Relaxed structures from a DFT study of Ti on Ge's site at the intrinsic stacking fault on (111) in Ge (Fd-3m)

They can include metastable forms, forms that only their symmetry keeps from distorting, and reference structures, such as a clean host or a free molecule. Many lattices were held, and may come from another functional. Learned potentials proposed many of the starting structures, and made any amorphous part.

A periodic cell with the fault and a point defect at one site (191 Ge and 1 Ti atoms), relaxed in r2SCAN:
192
Lattice="12.0491 -6.9566 0 0 13.9131 0 0 0 26.2725" pbc="T T T"
Ge 6.024 -3.477 2.44
Ge 10.04 -3.479 2.44
Ge 4.015 0.001 2.44
Ge 8.033 0.001 2.443
Ge 2.008 3.478 2.441
Ge 6.025 3.479 2.441
Ge 10.042 3.48 2.44
Ge 0 6.956 2.441
Ge 4.016 6.957 2.443
Ge 8.034 6.957 2.44
Ge 2.007 10.436 2.44
Ge 0 0.001 2.505
Ge 8.032 -4.637 3.259
Ge 2.018 -1.164 3.285
Ge 6.024 -1.158 3.26
Ge 10.042 -1.16 3.26
Ge 0 2.331 3.285
Ge 4.017 2.32 3.26
Ge 8.034 2.321 3.26
Ge 2.009 5.797 3.26
Ge 6.027 5.799 3.26
Ge 10.033 5.793 3.286
Ge 0 9.276 3.259
Ge 4.016 9.278 3.26
Ge 8.032 -4.637 5.719
Ge 2.018 -1.165 5.739
Ge 6.025 -1.159 5.721
Ge 10.04 -1.157 5.721
Ge 0 2.331 5.739
Ge 4.016 2.32 5.72
Ge 8.031 2.319 5.721
Ge 2.008 5.799 5.721
Ge 6.023 5.797 5.721
Ge 10.03 5.791 5.74
Ge 0 9.275 5.719
Ge 4.017 9.275 5.721
Ge 10.04 -5.795 6.541
Ge 4.026 -2.323 6.55
Ge 8.034 -2.318 6.539
Ge 2.01 1.161 6.54
Ge 6.024 1.16 6.539
Ge 10.041 1.161 6.539
Ge 0 4.649 6.55
Ge 4.015 4.638 6.539
Ge 2.009 8.118 6.539
Ge 6.025 8.116 6.539
Ge 0 11.594 6.541
Ge 8.024 4.633 6.55
Ge 10.039 -5.797 8.997
Ge 4.019 -2.322 9.004
Ge 8.032 -2.319 8.996
Ge 12.048 -2.314 9.004
Ge 2.008 1.16 8.997
Ge 6.023 1.159 8.996
Ge 10.039 1.16 8.996
Ge 4.015 4.638 8.996
Ge 8.027 4.635 9.004
Ge 2.007 8.116 8.996
Ge 6.023 8.115 8.996
Ge -0.001 11.593 8.997
Ge 6.028 -3.48 9.822
Ge 10.04 -3.477 9.819
Ge 0 0.001 9.818
Ge 4.017 0 9.819
Ge 8.032 0 9.819
Ge 2.008 3.479 9.819
Ge 6.02 3.476 9.823
Ge 10.04 3.478 9.819
Ge 0 6.961 9.823
Ge 4.016 6.957 9.819
Ge 8.032 6.957 9.819
Ge 2.008 10.435 9.819
Ge 6.027 -3.479 12.296
Ge 10.041 -3.477 12.294
Ge 0 0.001 12.294
Ge 4.017 0.001 12.294
Ge 8.033 0.001 12.294
Ge 2.009 3.479 12.294
Ge 6.023 3.478 12.297
Ge 10.042 3.479 12.294
Ge 0 6.959 12.297
Ge 4.017 6.957 12.294
Ge 8.033 6.958 12.294
Ge 2.008 10.435 12.294
Ge 10.04 -5.797 13.12
Ge 4.016 -2.319 13.118
Ge 8.033 -2.318 13.121
Ge 2.008 1.16 13.12
Ge 6.024 1.159 13.121
Ge 10.039 1.16 13.121
Ge -0.001 4.638 13.118
Ge 4.015 4.639 13.121
Ge 8.032 4.638 13.118
Ge 2.008 8.117 13.121
Ge 6.024 8.115 13.121
Ge -0.001 11.595 13.12
Ge 10.041 -5.796 15.595
Ge 4.015 -2.317 15.592
Ge 8.033 -2.318 15.596
Ge 2.008 1.16 15.596
Ge 6.025 1.16 15.596
Ge 10.041 1.16 15.596
Ge 0 4.636 15.592
Ge 4.017 4.639 15.596
Ge 8.035 4.64 15.592
Ge 2.009 8.116 15.596
Ge 6.024 8.117 15.596
Ge 0 11.595 15.596
Ge 6.023 -3.476 16.413
Ge 10.042 -3.477 16.417
Ge 0.001 0.001 16.419
Ge 4.017 0.001 16.417
Ge 8.034 0.001 16.419
Ge 2.009 3.48 16.417
Ge 6.029 3.481 16.413
Ge 10.042 3.48 16.417
Ge 0.001 6.955 16.413
Ge 4.017 6.958 16.419
Ge 8.034 6.958 16.417
Ge 2.009 10.436 16.417
Ge 6.018 -3.474 18.868
Ge 10.041 -3.478 18.873
Ge 0 0 18.876
Ge 4.016 0.001 18.873
Ge 8.032 0.001 18.875
Ge 2.008 3.478 18.873
Ge 6.03 3.482 18.868
Ge 10.041 3.479 18.873
Ge 0 6.95 18.868
Ge 4.016 6.957 18.875
Ge 8.033 6.957 18.873
Ge 2.007 10.435 18.873
Ge 8.027 -4.633 19.681
Ge 2.009 -1.159 19.694
Ge 6.024 -1.158 19.692
Ge 10.041 -1.16 19.692
Ge 0 2.32 19.694
Ge 4.023 2.323 19.68
Ge 8.034 2.32 19.693
Ge 2.009 5.797 19.693
Ge 6.026 5.799 19.693
Ge 10.041 5.798 19.694
Ge 0 9.269 19.68
Ge 4.015 9.276 19.692
Ge 8.019 -4.629 22.135
Ge 4.029 2.327 22.135
Ge 0 9.261 22.135
Ge 2.007 -1.159 22.154
Ge 6.022 -1.158 22.152
Ge 10.041 -1.16 22.152
Ge -0.001 2.319 22.154
Ge 8.033 2.32 22.152
Ge 2.007 5.796 22.152
Ge 6.025 5.798 22.152
Ge 10.04 5.798 22.154
Ge 4.015 9.277 22.152
Ge 10.024 -5.787 22.956
Ge 4.016 -2.318 22.973
Ge 8.031 -2.316 22.971
Ge 2.026 1.17 22.955
Ge 6.027 1.161 22.971
Ge 10.041 1.158 22.971
Ge 0 4.638 22.974
Ge 4.018 4.64 22.971
Ge 8.033 4.639 22.973
Ge 2.009 8.115 22.971
Ge 6.023 8.117 22.971
Ge 0 11.575 22.955
Ge 9.992 -5.768 25.411
Ge 4.013 -2.317 25.433
Ge 8.02 -2.306 25.431
Ge 10.038 1.144 25.431
Ge 2.058 1.189 25.411
Ge 6.041 1.165 25.431
Ge -0.001 4.635 25.433
Ge 4.029 4.649 25.431
Ge 8.034 4.639 25.433
Ge 2.013 8.1 25.431
Ge 6.009 8.123 25.431
Ge 0 11.537 25.41
Ge 10.024 -3.46 26.25
Ge 10.033 3.457 26.25
Ge 8.01 6.962 26.25
Ge 2.015 10.413 26.25
Ge 6.021 -3.475 26.253
Ti 0.001 0 26.255
Ge 4.039 0.006 26.25
Ge 8.033 0.001 26.256
Ge 2.024 3.497 26.25
Ge 6.027 3.481 26.254
Ge 0 6.953 26.253
Ge 4.016 6.957 26.256
